Relaxed structures: Im-3m Fe(110) on P-4m2 AlInP2(100) [zincblende (110)]

4 cells of Fe(110) on 1 of AlInP2(100), with [1-10] along [010]; the film is strained by −0.4% and −0.9% in the plane and +0.7% along its normal. The learned potential PET-MAD placed the film on the substrate, for up to three pairs of terminations. DFT then relaxed up to 6 Å on each side of the interface, with the rest of the substrate held and the rest of the film rigid, and the same atoms of each slab alone.

The interface (5 Al, 24 Fe, 5 In and 10 P atoms), relaxed in r2SCAN+rVV10:
44
Lattice="3.9996 0 0 0 5.688 0 0 0 44.8" pbc="T T F"
P 1.995 3.938 7.234
In 3.994 5.266 7.816
Al 2.001 2.82 9.322
P 0 1.528 9.372
P 2.001 4.105 11.365
In 0.002 5.67 11.412
P 0 1.55 13.38
Al 2 2.844 13.38
In 0 0 15.38
P 2 4.138 15.38
P 0 1.55 17.38
Al 2 2.844 17.38
In 0 0 19.38
P 2 4.138 19.38
P 0.004 1.542 21.407
Al 2.004 2.837 21.37
P 2.007 4.158 23.341
In 0.007 0.019 23.444
Al 2.011 3.047 25.405
P 0.012 1.43 25.581
Fe 2.018 1.41 27.328
Fe 0.018 2.984 27.342
Fe 0.019 0 27.373
Fe 2.018 4.353 27.482
Fe 2.02 0.083 29.423
Fe 0.02 1.497 29.406
Fe 2.02 2.901 29.426
Fe 0.02 4.335 29.422
Fe 2.02 1.496 31.45
Fe 0.021 0.074 31.452
Fe 0.021 2.918 31.453
Fe 2.02 4.338 31.452
Fe 2.021 0.073 33.484
Fe 0.021 1.495 33.484
Fe 2.021 2.917 33.484
Fe 0.021 4.339 33.484
Fe 0.021 0.073 35.518
Fe 2.021 1.495 35.518
Fe 0.021 2.917 35.518
Fe 2.021 4.339 35.518
Fe 2.021 0.073 37.551
Fe 0.021 1.495 37.551
Fe 2.021 2.917 37.551
Fe 0.021 4.339 37.551

The strained slab of Im-3m Fe(110) alone (24 Fe atoms), relaxed in r2SCAN+rVV10:
24
Lattice="3.9996 0 0 0 5.688 0 0 0 24" pbc="T T F"
Fe 0.022 0.075 6.926
Fe 2.022 1.497 6.926
Fe 0.022 2.919 6.926
Fe 2.022 4.341 6.926
Fe 2.022 0.075 8.942
Fe 0.022 1.497 8.942
Fe 2.022 2.919 8.942
Fe 0.022 4.341 8.942
Fe 0.022 0.075 10.977
Fe 2.022 1.497 10.977
Fe 0.022 2.919 10.977
Fe 2.022 4.341 10.977
Fe 2.022 0.075 13.017
Fe 0.022 1.497 13.017
Fe 2.022 2.919 13.017
Fe 0.022 4.341 13.017
Fe 0.022 0.075 15.05
Fe 2.022 1.497 15.05
Fe 0.022 2.919 15.05
Fe 2.022 4.341 15.05
Fe 2.022 0.075 17.084
Fe 0.022 1.497 17.084
Fe 2.022 2.919 17.084
Fe 0.022 4.341 17.084

The interface (5 Al, 24 Fe, 5 In and 10 P atoms), relaxed in r2SCAN+rVV10:
44
Lattice="3.9996 0 0 0 5.688 0 0 0 44.8" pbc="T T F"
P 3.997 1.447 7.115
Al 1.998 2.474 7.789
In 0.002 0.021 9.24
P 2 4.163 9.407
P 0.001 1.526 11.327
Al 2.001 2.829 11.384
In 0 0 13.356
P 2 4.138 13.356
P 0 1.55 15.356
Al 2 2.844 15.356
In 0 0 17.355
P 2 4.138 17.355
P 0 1.55 19.355
Al 2 2.844 19.355
In 0.017 5.662 21.33
P 2.016 4.122 21.378
P 0.027 1.556 23.295
Al 2.026 2.853 23.407
In 0.035 0.134 25.328
P 2.033 3.899 25.553
Fe 0.055 3.924 27.329
Fe 2.054 2.499 27.386
Fe 2.051 5.47 27.383
Fe 0.058 1.18 27.649
Fe 2.061 3.998 29.438
Fe 2.061 1.15 29.484
Fe 0.061 2.606 29.506
Fe 0.062 5.386 29.5
Fe 0.066 1.147 31.519
Fe 2.065 2.574 31.511
Fe 0.066 3.992 31.525
Fe 2.065 5.409 31.509
Fe 2.069 1.144 33.55
Fe 0.069 2.566 33.55
Fe 2.069 3.988 33.55
Fe 0.069 5.41 33.55
Fe 0.069 1.144 35.583
Fe 2.069 2.566 35.583
Fe 0.069 3.988 35.583
Fe 2.069 5.41 35.583
Fe 2.069 1.144 37.617
Fe 0.069 2.566 37.617
Fe 2.069 3.988 37.617
Fe 0.069 5.41 37.617

The slab of P-4m2 AlInP2(100) [zincblende (110)] alone (5 Al, 5 In and 10 P atoms), relaxed in r2SCAN+rVV10:
20
Lattice="3.9996 0 0 0 5.688 0 0 0 32" pbc="T T F"
P 3.997 1.447 6.806
Al 1.998 2.474 7.48
In 0.002 0.021 8.931
P 2 4.163 9.098
P 0.001 1.526 11.018
Al 2.001 2.829 11.075
In 0 0 13.047
P 2 4.138 13.047
P 0 1.55 15.047
Al 2 2.844 15.047
In 0 0 17.047
P 2 4.138 17.047
P 0 1.55 19.046
Al 2 2.844 19.046
In 0 5.674 21.03
P 2 4.113 21.059
P 3.998 1.54 23.062
Al 1.999 2.844 23.11
In 3.997 5.285 24.631
P 1.997 3.945 25.201
